Relaxed surfaces of HgPRb2 (R-3m)

Miller indices refer to the conventional cell with roughly a = 6.0 Å, c = 28.4 Å. A slab's termination, or an adsorbate's site, needn't be the most stable one. Unless it was free, the lattice is the bulk crystal's, which may come from another functional.

A (0001) slab (8 Hg, 8 P and 16 Rb atoms), relaxed in r2SCAN:
32
Lattice="5.9454 0 0 0 10.2977 0 0 0 34.8477" pbc="T T F"
Hg 0 0.006 7.849
Rb 0 3.449 9.166
Rb 2.973 8.55 9.179
P 2.973 1.685 10.251
P 0 6.878 10.304
Rb 2.973 5.141 11.241
Rb 0 10.291 11.407
Hg 2.973 1.711 12.658
Hg 0 6.859 12.706
Rb 0 3.437 13.981
Rb 2.973 8.566 13.964
P 2.973 1.702 15.056
P 0 6.871 15.106
Rb 2.973 5.139 16.239
Rb 0 0.007 16.261
Hg 0 3.453 17.441
Hg 2.973 8.561 17.407
Rb 2.973 1.71 18.587
Rb 0 6.875 18.609
P 2.973 5.143 19.742
P 0 0.014 19.791
Rb 0 3.448 20.884
Rb 2.973 8.577 20.867
Hg 2.973 5.155 22.142
Hg 0 0.005 22.19
Rb 2.973 1.723 23.441
Rb 0 6.873 23.607
P 2.973 5.136 24.544
P 0 0.031 24.596
Rb 0 3.464 25.668
Rb 2.973 8.565 25.681
Hg 2.973 1.711 26.998

A (0001) slab (4 Hg, 4 P and 8 Rb atoms), relaxed in r2SCAN with the first 8 atoms held:
16
Lattice="5.9454 0 0 -2.9727 5.1488 0 0 0 33.6796" pbc="T T F"
Hg 2.973 1.716 12.687
Rb 0 3.433 13.966
P 2.973 1.716 15.084
Rb 0 0 16.256
Hg 0 3.433 17.424
Rb 2.973 1.716 18.592
P 0 0 19.763
Rb 0 3.433 20.881
Hg 0 0 7.762
Rb 0 3.433 9.165
P 2.973 1.716 10.283
Rb 0 0 11.35
Hg 0 0 22.162
Rb 2.973 1.716 23.574
P 0 0 24.566
Rb 0 3.433 25.613

A (10-11) slab (12 Hg, 12 P and 24 Rb atoms), relaxed in r2SCAN:
48
Lattice="10.0765 0 0 3.5079 11.3615 0 0 0 31.0991" pbc="T T F"
Rb 4.553 7.944 8.319
Hg 8.269 6.783 8.376
Rb 2.122 2.444 8.523
Rb 7.081 3.722 9.424
Rb 9.016 9.978 9.443
P 3.973 4.952 10.132
P 5.701 10.73 10.121
Hg 9.974 0.045 10.416
Hg 11.79 5.696 10.365
P 9.525 6.38 10.846
P 7.746 0.739 11.019
Rb 6.316 7.399 11.642
Rb 4.468 1.72 11.708
Rb 10.106 3.117 12.329
Rb 11.86 8.779 12.271
Hg 6.868 4.063 12.999
Hg 8.639 9.819 13.056
Rb 3.565 5.134 13.65
Rb 5.284 10.797 13.633
Rb 7.342 0.847 14.539
Rb 9.074 6.535 14.487
P 4.008 1.845 15.194
P 5.774 7.564 15.185
Hg 1.754 2.57 15.55
Hg 3.508 8.25 15.55
P 9.576 3.294 15.906
P 11.319 8.937 15.914
Rb 6.242 4.292 16.56
Rb 8.018 9.966 16.613
Rb 10.019 0.006 17.449
Rb 11.808 5.703 17.466
Hg 8.453 6.681 18.043
Hg 6.717 1.076 18.1
Rb 3.479 2.022 18.771
Rb 5.233 7.722 18.828
Rb 9.117 3.419 19.391
Rb 10.776 9.102 19.457
P 5.838 4.4 20.08
P 7.567 10.121 20.253
Hg 3.61 5.094 20.683
Hg 5.302 10.805 20.734
P 9.612 0.187 20.968
P 11.391 5.771 20.978
Rb 6.503 1.417 21.675
Rb 8.076 6.522 21.656
Rb 1.386 2.695 22.577
Hg 8.824 9.718 22.723
Rb 12.539 8.557 22.781

A (11-26) slab (10 Hg, 10 P and 20 Rb atoms), relaxed in r2SCAN with the first 14 atoms held:
40
Lattice="10.2977 0 0 3.4326 11.1849 0 0 0 28.5205" pbc="T T F"
Rb 5.149 1.207 12.422
Rb 3.433 6.706 12.363
P 8.581 2.155 13.017
P 6.865 7.698 12.986
Rb 1.716 3.147 13.639
Rb 10.298 8.645 13.58
Hg 5.149 4.136 14.26
Hg 6.865 9.729 14.26
Rb 8.581 5.126 14.881
Rb 3.433 10.812 14.94
P 3.433 0.574 15.535
P 12.014 6.118 15.504
Rb 5.149 7.065 16.098
Rb 6.865 1.567 16.157
Hg 5.747 8.814 7.595
Rb 6.764 0.319 8.126
Rb 2.918 6.785 8.416
Rb 0.412 1.039 8.543
P 7.051 10.993 8.515
Hg 3.626 2.029 9.406
Rb 8.761 8.224 9.935
Hg 10.946 4.549 10.058
P 12.072 9.453 10.222
P 3.415 4.078 10.582
Rb 7.04 4.648 11.136
Rb 5.141 9.969 11.127
Hg 8.594 0.246 11.596
Hg 12.001 8.027 16.925
Rb 3.258 3.624 17.385
Rb 8.589 9.488 17.394
P 6.883 4.194 17.939
P 11.956 10.004 18.299
Hg 9.649 3.724 18.463
Rb 1.537 0.048 18.586
Hg 6.672 6.243 19.115
Rb 9.885 7.233 19.977
P 6.68 8.464 20.005
Rb 7.38 1.488 20.104
Rb 3.534 7.953 20.394
Hg 7.983 10.643 20.926

A (01-12) slab (12 Hg, 12 P and 24 Rb atoms), relaxed in r2SCAN with the first 18 atoms held:
48
Lattice="10.0765 0 0 0 11.8908 0 0 0 30.4227" pbc="T T F"
Rb 3.798 2.973 12.791
Rb 3.798 8.918 12.791
Rb 1.017 0 13.609
Rb 1.017 5.945 13.609
Rb 8.356 2.973 14.442
Rb 8.356 8.918 14.442
P 4.315 0 14.804
P 4.315 5.945 14.804
Hg 6.569 0 15.62
Hg 1.53 2.973 15.62
Hg 6.569 5.945 15.62
Hg 1.53 8.918 15.62
P 8.823 0 16.437
P 8.823 5.945 16.437
Rb 4.781 2.973 16.798
Rb 4.781 8.918 16.798
Rb 2.044 0 17.632
Rb 2.044 5.945 17.632
Rb 6.848 0.143 7.972
Rb 7.42 5.97 8.356
Rb 3.218 2.625 8.849
Rb 2.442 7.788 9.131
Hg 0.615 4.82 9.429
Hg 4.077 10.867 9.515
P 5.966 8.898 9.824
Rb 0.569 11.738 9.771
P 6.214 2.956 9.95
Hg 8.27 8.935 10.631
Hg 8.474 2.847 10.661
P 0.685 2.881 11.424
P 0.369 8.938 11.598
Rb 6.432 0 12.037
Rb 6.412 5.935 11.997
Rb 9.005 8.918 18.236
Rb 9.422 2.973 18.651
Rb 6.666 0.12 19.354
Rb 6.667 5.824 19.354
P 2.583 2.973 19.462
P 1.71 8.918 19.848
Hg 4.045 8.917 20.245
P 6.393 8.918 20.272
Hg 4.76 2.973 20.448
P 7.051 2.972 21.186
Rb 2.257 0.173 21.603
Rb 2.256 5.772 21.603
Hg 8.701 0.949 22.165
Hg 8.701 4.995 22.165
Rb 9.037 8.919 22.221
